Relaxed surfaces of MoAs2 (C2/m)

Miller indices refer to the conventional cell with roughly a = 9.1 Å, b = 3.3 Å, c = 7.7 Å, beta = 119.4°. A slab's termination, or an adsorbate's site, needn't be the most stable one. Unless it was free, the lattice is the bulk crystal's, which may come from another functional.

A (20-1) slab (8 As and 4 Mo atoms), relaxed in RPBE:
12
Lattice="3.35 0 0 1.675 6.8605 0 0 0 21.8882" pbc="T T F"
As 3.35 0.955 7.252
As 1.674 4.1 7.451
Mo 3.35 5.983 8.295
Mo 1.675 1.914 9.148
As 3.35 3.825 9.709
As 1.675 6.806 10.072
As 1.675 1.655 11.816
As 3.35 4.636 12.179
Mo 1.675 6.546 12.74
Mo 3.35 2.478 13.593
As 1.676 4.36 14.437
As 1.675 0.645 14.636

A (20-1) slab with H added as an adsorbate (16 As, 1 H and 8 Mo atoms), relaxed in RPBE with the first 12 atoms held:
25
Lattice="6.7 0 0 1.675 6.8605 0 0 0 21.8882" pbc="T T F"
As 3.35 0.955 6.002
As 6.7 0.955 6.002
As 1.674 4.1 6.201
As 5.024 4.1 6.201
Mo 3.35 5.983 7.045
Mo 6.7 5.983 7.045
Mo 1.675 1.914 7.898
Mo 5.025 1.914 7.898
As 3.35 3.825 8.459
As 6.7 3.825 8.459
As 1.675 6.806 8.822
As 5.025 6.806 8.822
As 5.035 1.646 10.585
As 1.67 1.653 10.583
As 3.358 4.659 10.948
As 6.693 4.637 10.955
Mo 1.669 6.559 11.45
Mo 5.034 6.574 11.488
Mo 3.347 2.526 12.391
Mo 6.706 2.477 12.388
As 1.64 4.393 13.204
As 5.068 4.383 13.208
As 1.665 0.631 13.396
As 5.036 0.663 13.408
H 3.352 2.509 14.114

A (20-1) slab with H added as an adsorbate (16 As, 1 H and 8 Mo atoms), relaxed in RPBE with the first 12 atoms held:
25
Lattice="6.7 0 0 1.675 6.8605 0 0 0 21.8882" pbc="T T F"
As 3.35 0.955 6.002
As 6.7 0.955 6.002
As 1.674 4.1 6.201
As 5.024 4.1 6.201
Mo 3.35 5.983 7.045
Mo 6.7 5.983 7.045
Mo 1.675 1.914 7.898
Mo 5.025 1.914 7.898
As 3.35 3.825 8.459
As 6.7 3.825 8.459
As 1.675 6.806 8.822
As 5.025 6.806 8.822
As 1.677 1.692 10.542
As 5.028 1.638 10.566
As 3.351 4.64 10.919
As 6.698 4.627 10.913
Mo 1.648 6.524 11.508
Mo 5.054 6.535 11.516
Mo 3.369 2.487 12.342
Mo 6.683 2.48 12.344
As 5.039 4.353 13.137
As 1.665 4.361 13.174
As 1.675 0.66 13.267
As 5.025 0.669 13.44
H 1.671 0.153 14.71

A (20-1) slab with OH added as an adsorbate (16 As, 1 H, 8 Mo and 1 O atoms), relaxed in RPBE with the first 12 atoms held:
26
Lattice="6.7 0 0 1.675 6.8605 0 0 0 21.8882" pbc="T T F"
As 3.35 0.955 6.002
As 6.7 0.955 6.002
As 1.674 4.1 6.201
As 5.024 4.1 6.201
Mo 3.35 5.983 7.045
Mo 6.7 5.983 7.045
Mo 1.675 1.914 7.898
Mo 5.025 1.914 7.898
As 3.35 3.825 8.459
As 6.7 3.825 8.459
As 1.675 6.806 8.822
As 5.025 6.806 8.822
As 1.675 1.639 10.574
As 5.027 1.64 10.561
As 3.384 4.618 10.896
As 6.662 4.624 10.895
Mo 1.684 6.519 11.524
Mo 5.013 6.539 11.497
Mo 3.366 2.48 12.344
Mo 6.689 2.485 12.341
As 5.026 4.314 13.215
As 1.668 4.388 13.165
As 5.022 0.634 13.351
As 1.673 0.651 13.397
O 1.656 4.576 14.997
H 1.97 5.476 15.213

A (20-1) slab with OH added as an adsorbate (16 As, 1 H, 8 Mo and 1 O atoms), relaxed in RPBE with the first 12 atoms held:
26
Lattice="6.7 0 0 1.675 6.8605 0 0 0 21.8882" pbc="T T F"
As 3.35 0.955 6.002
As 6.7 0.955 6.002
As 1.674 4.1 6.201
As 5.024 4.1 6.201
Mo 3.35 5.983 7.045
Mo 6.7 5.983 7.045
Mo 1.675 1.914 7.898
Mo 5.025 1.914 7.898
As 3.35 3.825 8.459
As 6.7 3.825 8.459
As 1.675 6.806 8.822
As 5.025 6.806 8.822
As 1.678 1.676 10.604
As 5.022 1.66 10.6
As 3.357 4.608 10.972
As 6.686 4.635 10.95
Mo 1.673 6.547 11.422
Mo 5.027 6.591 11.469
Mo 6.702 2.465 12.399
Mo 3.345 2.496 12.543
As 1.606 4.436 13.194
As 5.092 4.451 13.188
As 1.596 0.522 13.374
As 5.109 0.561 13.378
O 3.351 2.654 14.582
H 3.285 1.799 15.048
